Relaxed structures from a DFT study of perovskite SrTiO3 with 1 Sc for Ti and 1 F for O in 4 formula units; lowest arrangement found, stress-free

They can include metastable forms, forms that only their symmetry keeps from distorting, and reference structures, such as a clean host or a free molecule. Many lattices were held, and may come from another functional. Learned potentials proposed many of the starting structures, and made any amorphous part.

A crystal, started in the perovskite structure (1 F, 11 O, 1 Sc, 4 Sr and 3 Ti atoms), relaxed in PBEsol with the lattice free:
20
Lattice="3.8878 3.9448 0.0028 3.893 -3.9499 -0.0061 0.0033 -0.0088 -7.9249" pbc="T T T"
Sr 3.892 -3.915 -7.883
O 1.939 1.931 -7.907
O 5.839 1.945 -7.86
Sr 3.885 -0.006 -7.828
Ti 5.85 -1.933 -6.009
O 5.965 -0.055 -5.986
Ti 1.938 -1.934 -5.945
O 3.899 -1.875 -5.929
O 1.82 -0.033 -5.897
O 3.878 1.786 -5.947
Sr 3.917 -0.018 -4.093
Sr 3.875 -3.93 -4.038
O 5.852 -1.917 -3.954
O 5.809 1.848 -4.021
O 3.975 -2.327 -1.986
Sc 1.952 -1.894 -1.989
O 2.395 0.067 -2.03
Ti 1.988 1.837 -2.046
O 3.799 2.453 -1.953
F 5.385 -0.014 -1.934

A crystal, started in the perovskite structure (1 F, 11 O, 1 Sc, 4 Sr and 3 Ti atoms), relaxed in r2SCAN+rVV10 with the lattice free:
20
Lattice="3.8974 3.9475 0.0024 3.9013 -3.9513 -0.0036 0.0012 -0.006 -7.9365" pbc="T T T"
Sr 3.897 -3.926 -7.888
O 5.844 -1.976 -7.923
O 5.842 1.923 -7.871
Sr 3.904 -0.01 -7.842
Ti 1.945 -1.945 -5.955
Ti 5.863 -1.94 -6.009
O 5.949 -0.046 -5.964
O 3.885 1.828 -5.953
O 3.905 -1.895 -5.943
O 1.851 -0.024 -5.936
Sr 3.916 -0.019 -4.092
Sr 3.89 -3.937 -4.045
O 5.858 -1.943 -3.958
O 5.826 1.893 -4.029
O 3.982 -2.315 -1.983
Sc 1.955 -1.896 -1.989
F 5.411 -0.014 -1.967
O 2.385 0.071 -2.001
Ti 1.989 1.841 -2.04
O 3.806 2.438 -1.964

A crystal, started in the perovskite structure (ScSr4Ti3O11F), relaxed in LDA with the lattice free:
{"group": "Pm", "cell": {"a": 5.479, "b": 7.851, "c": 5.485, "beta": 90.63}, "sites": [["F", "1b", 0.688, 0.5, 0.6906], ["O", "1a", 0.2308, 0, 0.2336], ["O", "1a", 0.2668, 0, 0.734], ["O", "1a", 0.7253, 0, 0.2713], ["O", "1a", 0.7641, 0, 0.7717], ["O", "1b", 0.2141, 0.5, 0.8059], ["O", "1b", 0.3187, 0.5, 0.3008], ["O", "1b", 0.802, 0.5, 0.1751], ["O", "2c", 0.5037, 0.2501, 0.9966], ["O", "2c", 0.9899, 0.2426, 0.5057], ["Sc", "1b", 0.0103, 0.5, 0.4905], ["Sr", "2c", 0.0021, 0.2422, 0.9959], ["Sr", "2c", 0.4998, 0.2362, 0.503], ["Ti", "1a", 0.002, 0, 0.4963], ["Ti", "1a", 0.5057, 0, 0.9976], ["Ti", "1b", 0.4895, 0.5, 0.0214]]}
